Relaxed structures from a DFT study of ZnEt2 adsorbed on chlorinated rutile TiO2(110), with 2.6 terminal Cl and 2.6 bridging Cl per nm²

They can include metastable forms and reference structures, such as a clean host or a free molecule. Learned potentials proposed many of the starting structures, and made any amorphous part.

A slab (C4Cl6H22O75Ti36Zn), relaxed in r2SCAN+rVV10 with the first 54 atoms held:
144
Lattice="10.9719 0 0 3.3121 10.4601 0 0 0 35" pbc="T T F"
H 0.694 0.504 5
H 3.074 2.247 5
H 5.455 3.991 5
H 7.835 5.734 5
H 10.216 7.477 5
H 12.597 9.221 5
H 6.2 1.511 5.433
O 2.484 1.582 5.391
O 4.865 3.325 5.391
H 8.581 3.255 5.433
H 10.962 4.998 5.433
O 7.245 5.068 5.391
H 2.371 6.741 5.433
O 9.626 6.812 5.391
H 4.751 8.485 5.433
O 12.007 8.555 5.391
H 7.132 10.228 5.433
O 3.415 10.299 5.391
O 6.676 0.872 6.001
O 9.057 2.615 6.001
O 11.438 4.358 6.001
O 2.846 6.102 6.001
O 5.227 7.845 6.001
O 7.608 9.588 6.001
Ti 0 0 7.27
Ti 5.486 0 7.27
O 9.032 0.152 7.27
O 4.321 1.591 7.27
Ti 2.381 1.743 7.27
Ti 7.867 1.743 7.27
O 11.413 1.895 7.27
O 6.701 3.335 7.27
Ti 4.761 3.487 7.27
Ti 10.247 3.487 7.27
O 2.821 3.639 7.27
O 9.082 5.078 7.27
Ti 1.656 5.23 7.27
Ti 7.142 5.23 7.27
O 5.202 5.382 7.27
O 11.463 6.821 7.27
Ti 4.037 6.973 7.27
Ti 9.523 6.973 7.27
O 7.583 7.125 7.27
O 2.871 8.565 7.27
Ti 6.417 8.717 7.27
Ti 11.903 8.717 7.27
O 9.963 8.869 7.27
O 5.252 10.308 7.27
O 6.676 0.872 8.538
O 9.057 2.615 8.538
O 11.438 4.358 8.538
O 2.846 6.102 8.538
O 5.227 7.845 8.538
O 7.608 9.588 8.538
O 2.417 1.743 9.298
O 4.764 3.455 9.292
O 7.166 5.218 9.274
O 9.556 6.975 9.293
O 11.907 8.7 9.285
O 3.338 10.455 9.27
Ti 5.905 4.303 10.449
Ti 13.105 9.566 10.39
O 8.627 0.711 10.529
Ti 1.285 0.919 10.485
O 10.998 2.453 10.531
Ti 9.074 2.618 10.549
O 7.138 2.751 10.545
O 2.417 4.201 10.535
O 9.505 4.49 10.542
O 4.802 5.945 10.52
Ti 2.862 6.091 10.546
Ti 8.366 6.119 10.456
O 11.895 6.247 10.538
O 7.186 7.688 10.526
O 3.301 7.99 10.534
O 9.566 9.437 10.549
Ti 7.612 9.588 10.528
O 5.689 9.73 10.539
Ti 6.697 0.85 10.57
O 4.765 1.008 10.571
Ti 11.462 4.348 10.591
Ti 5.239 7.831 10.643
Ti 10.701 7.801 10.638
Ti 3.593 2.614 10.728
O 2.38 1.721 11.842
O 4.799 3.498 11.833
O 7.164 5.218 11.766
O 9.531 6.961 11.832
O 11.93 8.724 11.83
O 14.279 10.457 11.77
O 11.467 4.355 12.498
O 2.857 6.083 12.488
O 5.246 7.832 12.534
O 7.613 9.567 12.508
O 6.715 0.871 12.582
O 9.067 2.586 12.565
Ti 7.155 5.222 13.531
Ti 3.336 10.443 13.543
Ti 7.891 1.756 13.687
Ti 11.89 8.736 13.7
O 11.414 1.864 13.828
O 6.746 3.342 13.842
O 9.08 5.063 13.805
O 5.258 5.39 13.785
Ti 3.941 6.901 13.778
O 7.575 7.079 13.816
O 2.909 8.581 13.786
Ti 6.485 8.724 13.817
O 9.991 8.859 13.849
O 5.226 10.273 13.818
O 9.06 0.145 13.867
O 4.341 1.598 13.873
O 2.854 3.596 13.867
Ti 10.407 3.566 13.855
Ti 1.706 5.215 13.948
O 11.466 6.845 13.865
Ti 8.684 10.402 13.877
Ti 2.377 1.715 14.043
Ti 4.784 3.511 14.025
Ti 9.546 6.934 13.95
O 11.475 4.372 15.03
O 2.87 6.107 15.006
O 7.591 9.556 14.998
Cl 9.105 2.667 15.646
Cl 6.656 0.819 15.658
Cl 5.246 7.803 15.656
H 12.703 7.901 15.663
H 13.764 10.272 15.95
H 11.331 9.101 15.972
Cl 4.881 3.703 16.234
Cl 9.395 6.881 16.232
Cl 2.254 1.602 16.252
C 12.278 8.67 16.32
C 13.299 9.693 16.769
H 3.155 9.232 17.308
H 12.848 10.445 17.419
H 10.737 4.428 17.699
Zn 11.677 7.357 17.666
H 1.494 4.392 17.996
C 11.499 4.598 18.462
C 11.426 6.018 19.033
H 11.351 3.846 19.244
H 10.455 6.195 19.505
H 12.183 6.162 19.81

A slab (C4Cl6H22O75Ti36Zn), relaxed in r2SCAN+rVV10 with the first 54 atoms held:
144
Lattice="10.9719 0 0 3.3121 10.4601 0 0 0 35" pbc="T T F"
H 0.694 0.504 5
H 3.074 2.247 5
H 5.455 3.991 5
H 7.835 5.734 5
H 10.216 7.477 5
H 12.597 9.221 5
H 6.2 1.511 5.433
O 2.484 1.582 5.391
O 4.865 3.325 5.391
H 8.581 3.255 5.433
H 10.962 4.998 5.433
O 7.245 5.068 5.391
H 2.371 6.741 5.433
O 9.626 6.812 5.391
H 4.751 8.485 5.433
O 12.007 8.555 5.391
H 7.132 10.228 5.433
O 3.415 10.299 5.391
O 6.676 0.872 6.001
O 9.057 2.615 6.001
O 11.438 4.358 6.001
O 2.846 6.102 6.001
O 5.227 7.845 6.001
O 7.608 9.588 6.001
Ti 0 0 7.27
Ti 5.486 0 7.27
O 9.032 0.152 7.27
O 4.321 1.591 7.27
Ti 2.381 1.743 7.27
Ti 7.867 1.743 7.27
O 11.413 1.895 7.27
O 6.701 3.335 7.27
Ti 4.761 3.487 7.27
Ti 10.247 3.487 7.27
O 2.821 3.639 7.27
O 9.082 5.078 7.27
Ti 1.656 5.23 7.27
Ti 7.142 5.23 7.27
O 5.202 5.382 7.27
O 11.463 6.821 7.27
Ti 4.037 6.973 7.27
Ti 9.523 6.973 7.27
O 7.583 7.125 7.27
O 2.871 8.565 7.27
Ti 6.417 8.717 7.27
Ti 11.903 8.717 7.27
O 9.963 8.869 7.27
O 5.252 10.308 7.27
O 6.676 0.872 8.538
O 9.057 2.615 8.538
O 11.438 4.358 8.538
O 2.846 6.102 8.538
O 5.227 7.845 8.538
O 7.608 9.588 8.538
O 2.414 1.741 9.302
O 4.763 3.455 9.294
O 7.165 5.217 9.275
O 9.551 6.973 9.287
O 11.912 8.705 9.28
O 3.341 10.459 9.272
Ti 5.908 4.306 10.444
Ti 13.11 9.573 10.378
O 8.628 0.71 10.531
Ti 1.29 0.922 10.499
O 10.999 2.453 10.534
O 7.138 2.752 10.545
O 2.417 4.201 10.537
O 9.504 4.49 10.54
O 4.803 5.947 10.521
Ti 2.861 6.094 10.546
Ti 8.365 6.117 10.474
O 11.896 6.247 10.534
O 7.181 7.688 10.529
O 3.3 7.992 10.534
O 9.566 9.438 10.545
Ti 7.611 9.588 10.53
O 5.688 9.73 10.543
Ti 6.696 0.849 10.569
O 4.764 1.008 10.572
Ti 9.072 2.619 10.553
Ti 11.463 4.344 10.583
Ti 5.237 7.831 10.645
Ti 10.68 7.785 10.617
Ti 3.597 2.616 10.73
O 2.382 1.721 11.85
O 4.8 3.498 11.834
O 7.163 5.223 11.77
O 9.532 6.963 11.815
O 11.927 8.722 11.816
O 3.309 10.449 11.787
O 11.465 4.357 12.493
O 2.867 6.086 12.488
O 5.235 7.837 12.544
O 7.611 9.564 12.511
O 6.713 0.872 12.58
O 9.071 2.59 12.564
Ti 7.162 5.227 13.538
Ti 11.916 8.695 13.637
Ti 3.32 10.459 13.562
Ti 7.898 1.741 13.686
O 11.41 1.864 13.839
O 6.751 3.345 13.83
O 9.083 5.077 13.816
O 5.258 5.389 13.789
Ti 3.952 6.893 13.794
O 7.584 7.083 13.837
O 2.878 8.572 13.826
Ti 6.477 8.74 13.817
O 9.997 8.859 13.844
O 5.22 10.269 13.841
O 9.062 0.148 13.866
O 4.342 1.593 13.878
O 2.86 3.597 13.87
Ti 10.399 3.575 13.855
Ti 1.712 5.198 13.923
O 11.476 6.85 13.86
Ti 8.705 10.382 13.888
Ti 4.805 3.494 14.022
Ti 9.539 6.954 14.029
Ti 2.388 1.716 14.053
O 11.482 4.379 15.019
O 2.847 6.117 15.013
O 7.592 9.555 15.003
Cl 9.079 2.714 15.642
Cl 6.679 0.804 15.652
Cl 5.264 7.768 15.666
H 11.75 9.072 15.761
H 3.369 9.631 15.999
Cl 4.916 3.691 16.229
Cl 2.263 1.62 16.259
Cl 9.51 6.93 16.26
H 9.916 0.417 16.616
C 12.39 8.852 16.641
C 13.548 9.838 16.729
Zn 12.697 6.945 17.009
H 2.33 4.535 17.235
H 11.664 9.098 17.429
H 10.808 4.484 17.613
H 14.051 9.764 17.696
C 1.857 5.239 17.924
C 11.503 4.675 18.434
H 2.56 5.37 18.756
H 11.649 3.726 18.962
H 11.002 5.355 19.128

A slab (C4Cl6H22O75Ti36Zn), relaxed in r2SCAN+rVV10 with the first 54 atoms held:
144
Lattice="10.9719 0 0 3.3121 10.4601 0 0 0 35" pbc="T T F"
H 0.694 0.504 5
H 3.074 2.247 5
H 5.455 3.991 5
H 7.835 5.734 5
H 10.216 7.477 5
H 12.597 9.221 5
H 6.2 1.511 5.433
O 2.484 1.582 5.391
O 4.865 3.325 5.391
H 8.581 3.255 5.433
H 10.962 4.998 5.433
O 7.245 5.068 5.391
H 2.371 6.741 5.433
O 9.626 6.812 5.391
H 4.751 8.485 5.433
O 12.007 8.555 5.391
H 7.132 10.228 5.433
O 3.415 10.299 5.391
O 6.676 0.872 6.001
O 9.057 2.615 6.001
O 11.438 4.358 6.001
O 2.846 6.102 6.001
O 5.227 7.845 6.001
O 7.608 9.588 6.001
Ti 0 0 7.27
Ti 5.486 0 7.27
O 9.032 0.152 7.27
O 4.321 1.591 7.27
Ti 2.381 1.743 7.27
Ti 7.867 1.743 7.27
O 11.413 1.895 7.27
O 6.701 3.335 7.27
Ti 4.761 3.487 7.27
Ti 10.247 3.487 7.27
O 2.821 3.639 7.27
O 9.082 5.078 7.27
Ti 1.656 5.23 7.27
Ti 7.142 5.23 7.27
O 5.202 5.382 7.27
O 11.463 6.821 7.27
Ti 4.037 6.973 7.27
Ti 9.523 6.973 7.27
O 7.583 7.125 7.27
O 2.871 8.565 7.27
Ti 6.417 8.717 7.27
Ti 11.903 8.717 7.27
O 9.963 8.869 7.27
O 5.252 10.308 7.27
O 6.676 0.872 8.538
O 9.057 2.615 8.538
O 11.438 4.358 8.538
O 2.846 6.102 8.538
O 5.227 7.845 8.538
O 7.608 9.588 8.538
O 2.415 1.742 9.3
O 4.763 3.455 9.293
O 7.165 5.218 9.275
O 9.553 6.974 9.291
O 11.908 8.702 9.282
O 3.34 10.458 9.27
Ti 5.904 4.304 10.449
Ti 13.106 9.571 10.384
O 8.628 0.711 10.53
Ti 1.286 0.919 10.491
O 10.998 2.453 10.534
Ti 9.073 2.619 10.547
O 7.137 2.751 10.543
O 2.417 4.201 10.538
O 9.505 4.491 10.541
O 4.802 5.945 10.523
Ti 8.364 6.117 10.461
O 11.895 6.247 10.537
O 7.183 7.687 10.529
O 3.3 7.99 10.533
O 9.566 9.437 10.547
Ti 7.611 9.586 10.526
O 5.688 9.73 10.54
Ti 6.695 0.851 10.569
O 4.764 1.008 10.571
Ti 11.464 4.346 10.591
Ti 2.86 6.093 10.551
Ti 5.236 7.831 10.648
Ti 10.693 7.797 10.627
Ti 3.593 2.614 10.728
O 2.381 1.719 11.845
O 4.799 3.498 11.833
O 7.165 5.216 11.766
O 9.532 6.964 11.827
O 11.932 8.721 11.819
O 3.308 10.449 11.777
O 11.469 4.358 12.5
O 2.859 6.086 12.494
O 5.236 7.836 12.54
O 7.609 9.567 12.507
O 6.712 0.872 12.58
O 9.067 2.591 12.561
Ti 7.161 5.218 13.533
Ti 0.011 0.001 13.553
Ti 7.906 1.74 13.68
Ti 11.929 8.684 13.671
O 11.412 1.864 13.832
O 6.747 3.341 13.837
O 9.082 5.071 13.808
O 5.26 5.388 13.788
Ti 3.951 6.882 13.796
O 7.575 7.081 13.813
O 2.887 8.575 13.82
Ti 6.467 8.74 13.82
O 9.994 8.86 13.846
O 5.221 10.271 13.825
O 9.062 0.152 13.853
O 4.342 1.594 13.87
O 2.857 3.592 13.871
Ti 10.4 3.581 13.852
O 11.47 6.845 13.865
Ti 8.694 10.384 13.87
Ti 2.383 1.72 14.046
Ti 4.799 3.494 14.024
Ti 1.711 5.208 13.958
Ti 9.525 6.962 13.96
O 11.475 4.367 15.032
O 2.876 6.096 15.014
O 7.595 9.552 14.997
Cl 9.089 2.682 15.64
Cl 6.646 0.825 15.663
Cl 5.258 7.796 15.663
H 11.518 9.265 15.676
H 3.136 9.855 15.926
Cl 4.891 3.694 16.233
Cl 9.413 6.89 16.233
H 12.514 7.803 16.153
Cl 2.27 1.587 16.253
C 12.212 8.822 16.41
C 13.362 9.75 16.738
H 9.71 0.294 16.989
H 2.973 9.371 17.58
H 7.719 8.914 17.728
Zn 10.781 8.726 17.764
H 4.955 0.061 18.174
C 8.119 9.507 18.554
C 9.414 8.908 19.115
H 7.34 9.563 19.321
H 9.225 7.913 19.531
H 9.798 9.52 19.936

A slab (C4Cl6H22O75Ti36Zn), relaxed in r2SCAN+rVV10 with the first 54 atoms held:
144
Lattice="10.9719 0 0 3.3121 10.4601 0 0 0 35" pbc="T T F"
H 0.694 0.504 5
H 3.074 2.247 5
H 5.455 3.991 5
H 7.835 5.734 5
H 10.216 7.477 5
H 12.597 9.221 5
H 6.2 1.511 5.433
O 2.484 1.582 5.391
O 4.865 3.325 5.391
H 8.581 3.255 5.433
H 10.962 4.998 5.433
O 7.245 5.068 5.391
H 2.371 6.741 5.433
O 9.626 6.812 5.391
H 4.751 8.485 5.433
O 12.007 8.555 5.391
H 7.132 10.228 5.433
O 3.415 10.299 5.391
O 6.676 0.872 6.001
O 9.057 2.615 6.001
O 11.438 4.358 6.001
O 2.846 6.102 6.001
O 5.227 7.845 6.001
O 7.608 9.588 6.001
Ti 0 0 7.27
Ti 5.486 0 7.27
O 9.032 0.152 7.27
O 4.321 1.591 7.27
Ti 2.381 1.743 7.27
Ti 7.867 1.743 7.27
O 11.413 1.895 7.27
O 6.701 3.335 7.27
Ti 4.761 3.487 7.27
Ti 10.247 3.487 7.27
O 2.821 3.639 7.27
O 9.082 5.078 7.27
Ti 1.656 5.23 7.27
Ti 7.142 5.23 7.27
O 5.202 5.382 7.27
O 11.463 6.821 7.27
Ti 4.037 6.973 7.27
Ti 9.523 6.973 7.27
O 7.583 7.125 7.27
O 2.871 8.565 7.27
Ti 6.417 8.717 7.27
Ti 11.903 8.717 7.27
O 9.963 8.869 7.27
O 5.252 10.308 7.27
O 6.676 0.872 8.538
O 9.057 2.615 8.538
O 11.438 4.358 8.538
O 2.846 6.102 8.538
O 5.227 7.845 8.538
O 7.608 9.588 8.538
O 2.419 1.744 9.299
O 4.765 3.456 9.296
O 7.165 5.217 9.277
O 9.55 6.972 9.291
O 11.909 8.701 9.28
O 3.341 10.458 9.268
Ti 5.91 4.307 10.447
Ti 13.106 9.571 10.369
O 8.629 0.709 10.529
Ti 1.295 0.925 10.488
O 11 2.452 10.533
O 7.138 2.751 10.546
O 2.418 4.202 10.54
O 9.504 4.489 10.541
O 4.802 5.947 10.523
Ti 8.363 6.117 10.477
O 11.896 6.248 10.537
O 7.181 7.687 10.53
O 3.299 7.992 10.534
O 9.566 9.436 10.546
Ti 7.61 9.589 10.53
O 5.688 9.73 10.541
Ti 6.697 0.848 10.57
O 4.765 1.008 10.574
Ti 9.072 2.62 10.553
Ti 11.464 4.345 10.586
Ti 2.859 6.095 10.55
Ti 5.237 7.83 10.649
Ti 10.676 7.784 10.623
Ti 3.601 2.62 10.733
O 2.383 1.721 11.843
O 4.803 3.5 11.838
O 7.164 5.221 11.777
O 9.531 6.959 11.821
O 11.925 8.725 11.819
O 3.309 10.448 11.769
O 11.463 4.359 12.496
O 2.864 6.092 12.494
O 5.235 7.832 12.544
O 7.612 9.562 12.509
O 6.716 0.869 12.581
O 9.066 2.591 12.565
Ti 7.163 5.226 13.546
Ti 3.328 10.458 13.535
Ti 11.914 8.714 13.64
Ti 7.895 1.745 13.691
O 11.414 1.864 13.818
O 6.753 3.344 13.848
O 9.081 5.07 13.834
O 5.26 5.392 13.805
Ti 3.947 6.895 13.805
O 7.58 7.082 13.844
O 2.882 8.579 13.826
Ti 6.481 8.731 13.817
O 9.995 8.856 13.849
O 5.221 10.272 13.819
O 9.069 0.147 13.864
O 4.343 1.595 13.876
O 2.858 3.596 13.869
Ti 10.393 3.579 13.856
Ti 1.71 5.201 13.931
O 11.477 6.856 13.876
Ti 8.695 10.393 13.884
Ti 2.378 1.713 14.046
Ti 4.797 3.499 14.032
Ti 9.549 6.959 14.039
O 11.479 4.375 15.022
O 2.854 6.104 15.019
O 7.588 9.558 15
Cl 6.676 0.791 15.648
Cl 9.122 2.64 15.648
Cl 5.23 7.823 15.669
H 11.718 8.839 15.865
Cl 4.893 3.681 16.239
H 13.461 9.031 16.248
Cl 2.241 1.6 16.25
Cl 9.483 6.93 16.27
C 12.496 8.706 16.649
Zn 12.59 6.811 17.139
H 2.21 4.405 17.268
H 10.662 4.363 17.55
H 8.778 0.193 17.581
C 12.089 9.588 17.831
C 1.707 5.069 17.977
H 11.091 9.337 18.194
C 11.336 4.475 18.401
H 12.785 9.453 18.662
H 11.459 3.483 18.849
H 2.376 5.154 18.841
H 10.824 5.099 19.137

A slab (C4Cl6H22O75Ti36Zn), relaxed in r2SCAN+rVV10 with the first 54 atoms held:
144
Lattice="10.9719 0 0 3.3121 10.4601 0 0 0 35" pbc="T T F"
H 0.694 0.504 5
H 3.074 2.247 5
H 5.455 3.991 5
H 7.835 5.734 5
H 10.216 7.477 5
H 12.597 9.221 5
H 6.2 1.511 5.433
O 2.484 1.582 5.391
O 4.865 3.325 5.391
H 8.581 3.255 5.433
H 10.962 4.998 5.433
O 7.245 5.068 5.391
H 2.371 6.741 5.433
O 9.626 6.812 5.391
H 4.751 8.485 5.433
O 12.007 8.555 5.391
H 7.132 10.228 5.433
O 3.415 10.299 5.391
O 6.676 0.872 6.001
O 9.057 2.615 6.001
O 11.438 4.358 6.001
O 2.846 6.102 6.001
O 5.227 7.845 6.001
O 7.608 9.588 6.001
Ti 0 0 7.27
Ti 5.486 0 7.27
O 9.032 0.152 7.27
O 4.321 1.591 7.27
Ti 2.381 1.743 7.27
Ti 7.867 1.743 7.27
O 11.413 1.895 7.27
O 6.701 3.335 7.27
Ti 4.761 3.487 7.27
Ti 10.247 3.487 7.27
O 2.821 3.639 7.27
O 9.082 5.078 7.27
Ti 1.656 5.23 7.27
Ti 7.142 5.23 7.27
O 5.202 5.382 7.27
O 11.463 6.821 7.27
Ti 4.037 6.973 7.27
Ti 9.523 6.973 7.27
O 7.583 7.125 7.27
O 2.871 8.565 7.27
Ti 6.417 8.717 7.27
Ti 11.903 8.717 7.27
O 9.963 8.869 7.27
O 5.252 10.308 7.27
O 6.676 0.872 8.538
O 9.057 2.615 8.538
O 11.438 4.358 8.538
O 2.846 6.102 8.538
O 5.227 7.845 8.538
O 7.608 9.588 8.538
O 0.033 0.009 9.298
O 2.415 1.745 9.334
O 4.76 3.459 9.322
O 7.165 5.228 9.308
O 9.543 6.972 9.319
O 11.893 8.695 9.303
Ti 5.967 4.35 10.428
Ti 13.089 9.576 10.381
O 8.632 0.713 10.55
Ti 1.243 0.89 10.494
Ti 6.686 0.859 10.537
Ti 9.068 2.617 10.526
Ti 11.446 4.347 10.512
O 9.506 4.494 10.55
Ti 2.862 6.107 10.489
Ti 8.384 6.135 10.543
O 3.295 7.995 10.529
Ti 7.612 9.588 10.5
O 4.756 1.017 10.581
O 11.005 2.449 10.556
Ti 3.591 2.624 10.592
O 7.133 2.758 10.56
O 2.419 4.2 10.558
O 4.804 5.943 10.55
O 11.894 6.25 10.554
O 7.17 7.686 10.565
Ti 5.23 7.836 10.614
Ti 10.669 7.793 10.592
O 9.56 9.44 10.569
O 5.678 9.735 10.557
O 7.169 5.194 11.821
O 11.931 8.744 11.832
O 3.313 10.42 11.823
O 2.388 1.722 11.889
O 4.796 3.484 11.881
O 9.528 6.971 11.859
O 11.423 4.361 12.508
O 2.872 6.144 12.501
O 7.593 9.577 12.54
O 6.719 0.89 12.618
O 9.067 2.614 12.621
O 5.191 7.846 12.601
Ti 7.176 5.206 13.591
Ti 11.882 8.776 13.607
Ti 3.327 10.421 13.591
Ti 7.887 1.753 13.703
Ti 4.794 3.476 13.749
Ti 12.559 5.372 13.713
Ti 2.385 1.729 13.78
O 11.393 1.859 13.819
O 5.261 5.397 13.809
Ti 6.456 8.746 13.781
O 9.063 0.147 13.938
O 4.328 1.597 13.903
O 6.737 3.355 13.925
O 2.857 3.605 13.864
Ti 10.421 3.55 13.903
O 9.096 5.091 13.895
Ti 3.963 6.867 13.872
O 11.463 6.889 13.874
O 7.567 7.081 13.87
O 2.831 8.571 13.949
O 9.988 8.879 13.879
O 5.212 10.291 13.904
Ti 8.687 10.377 13.939
Ti 9.475 6.98 14.053
O 11.606 4.363 15.029
O 2.833 5.958 15.017
O 7.574 9.548 15.026
Cl 6.671 0.819 15.699
Cl 9.151 2.679 15.704
Cl 5.221 7.801 15.704
Zn 2.553 4.05 16.02
Cl 2.106 1.81 16.3
Cl 4.804 3.829 16.304
Cl 9.511 6.981 16.286
H 12.631 7.618 16.481
H 12.446 5.166 17.24
H 13.571 8.765 17.445
C 12.902 7.904 17.501
H 3.547 6.491 17.735
H 11.988 8.214 18.012
C 2.596 6.737 18.218
C 12.696 5.49 18.281
H 11.696 5.746 18.651
H 3.318 4.088 18.782
H 1.691 3.466 19.088
C 2.314 4.361 19.116
H 2.844 7.027 19.245
H 2.397 4.68 20.156

A slab (C4Cl6H22O75Ti36Zn), relaxed in r2SCAN+rVV10 with the first 54 atoms held:
144
Lattice="10.9719 0 0 3.3121 10.4601 0 0 0 35" pbc="T T F"
H 0.694 0.504 5
H 3.074 2.247 5
H 5.455 3.991 5
H 7.835 5.734 5
H 10.216 7.477 5
H 12.597 9.221 5
H 6.2 1.511 5.433
O 2.484 1.582 5.391
O 4.865 3.325 5.391
H 8.581 3.255 5.433
H 10.962 4.998 5.433
O 7.245 5.068 5.391
H 2.371 6.741 5.433
O 9.626 6.812 5.391
H 4.751 8.485 5.433
O 12.007 8.555 5.391
H 7.132 10.228 5.433
O 3.415 10.299 5.391
O 6.676 0.872 6.001
O 9.057 2.615 6.001
O 11.438 4.358 6.001
O 2.846 6.102 6.001
O 5.227 7.845 6.001
O 7.608 9.588 6.001
Ti 0 0 7.27
Ti 5.486 0 7.27
O 9.032 0.152 7.27
O 4.321 1.591 7.27
Ti 2.381 1.743 7.27
Ti 7.867 1.743 7.27
O 11.413 1.895 7.27
O 6.701 3.335 7.27
Ti 4.761 3.487 7.27
Ti 10.247 3.487 7.27
O 2.821 3.639 7.27
O 9.082 5.078 7.27
Ti 1.656 5.23 7.27
Ti 7.142 5.23 7.27
O 5.202 5.382 7.27
O 11.463 6.821 7.27
Ti 4.037 6.973 7.27
Ti 9.523 6.973 7.27
O 7.583 7.125 7.27
O 2.871 8.565 7.27
Ti 6.417 8.717 7.27
Ti 11.903 8.717 7.27
O 9.963 8.869 7.27
O 5.252 10.308 7.27
O 6.676 0.872 8.538
O 9.057 2.615 8.538
O 11.438 4.358 8.538
O 2.846 6.102 8.538
O 5.227 7.845 8.538
O 7.608 9.588 8.538
O 0.034 0.011 9.299
O 2.416 1.744 9.335
O 4.76 3.459 9.322
O 7.165 5.228 9.308
O 9.543 6.973 9.319
O 11.893 8.695 9.303
Ti 5.965 4.348 10.429
Ti 13.091 9.577 10.379
O 8.632 0.713 10.549
Ti 1.244 0.891 10.496
Ti 6.685 0.858 10.535
Ti 9.068 2.616 10.525
Ti 11.447 4.347 10.511
O 9.505 4.494 10.549
Ti 2.861 6.106 10.491
Ti 8.382 6.133 10.541
O 3.295 7.995 10.529
Ti 7.611 9.587 10.502
O 4.755 1.016 10.582
O 11.004 2.448 10.554
Ti 3.592 2.624 10.596
O 7.132 2.758 10.559
O 2.42 4.201 10.557
O 4.804 5.943 10.551
O 11.894 6.25 10.553
O 7.169 7.686 10.565
Ti 5.23 7.836 10.613
Ti 10.669 7.793 10.59
O 9.559 9.439 10.57
O 5.678 9.734 10.558
O 7.167 5.199 11.82
O 11.934 8.743 11.827
O 3.315 10.417 11.825
O 2.385 1.727 11.893
O 4.798 3.482 11.879
O 9.527 6.971 11.86
O 11.428 4.358 12.502
O 2.873 6.145 12.504
O 7.587 9.573 12.544
O 6.717 0.887 12.616
O 9.068 2.61 12.615
O 5.188 7.848 12.608
Ti 7.172 5.208 13.59
Ti 11.885 8.771 13.602
Ti 3.328 10.416 13.593
Ti 7.889 1.748 13.699
Ti 12.558 5.365 13.723
Ti 2.369 1.747 13.788
O 11.389 1.858 13.82
Ti 4.801 3.46 13.753
O 5.259 5.396 13.808
Ti 6.45 8.753 13.796
O 9.064 0.146 13.934
O 4.325 1.593 13.901
O 6.745 3.354 13.909
O 2.865 3.611 13.867
Ti 10.411 3.557 13.891
O 9.094 5.091 13.888
Ti 3.97 6.859 13.864
O 11.465 6.888 13.862
O 7.568 7.082 13.882
O 9.988 8.878 13.872
O 5.213 10.298 13.92
Ti 8.685 10.376 13.933
Ti 9.475 6.984 14.041
O 2.827 8.57 13.958
O 11.59 4.368 15.015
O 2.831 5.953 15.027
O 7.577 9.548 15.03
Cl 6.674 0.815 15.693
Cl 9.148 2.68 15.699
Cl 5.211 7.797 15.714
Zn 2.605 4.106 16.057
Cl 2.105 1.87 16.31
Cl 4.868 3.796 16.282
Cl 9.56 6.982 16.282
H 12.02 5.244 17.121
H 2.301 7.267 17.122
H 2.673 4.902 17.91
C 12.657 5.411 18.005
C 12.946 6.909 18.102
H 12.004 7.421 18.324
H 3.974 6.749 18.919
H 11.761 3.729 19.047
C 3.03 7.252 19.144
C 11.948 4.792 19.203
H 3.225 8.325 19.16
H 10.986 5.285 19.355
H 1.566 4.901 20.114
H 2.722 6.959 20.149
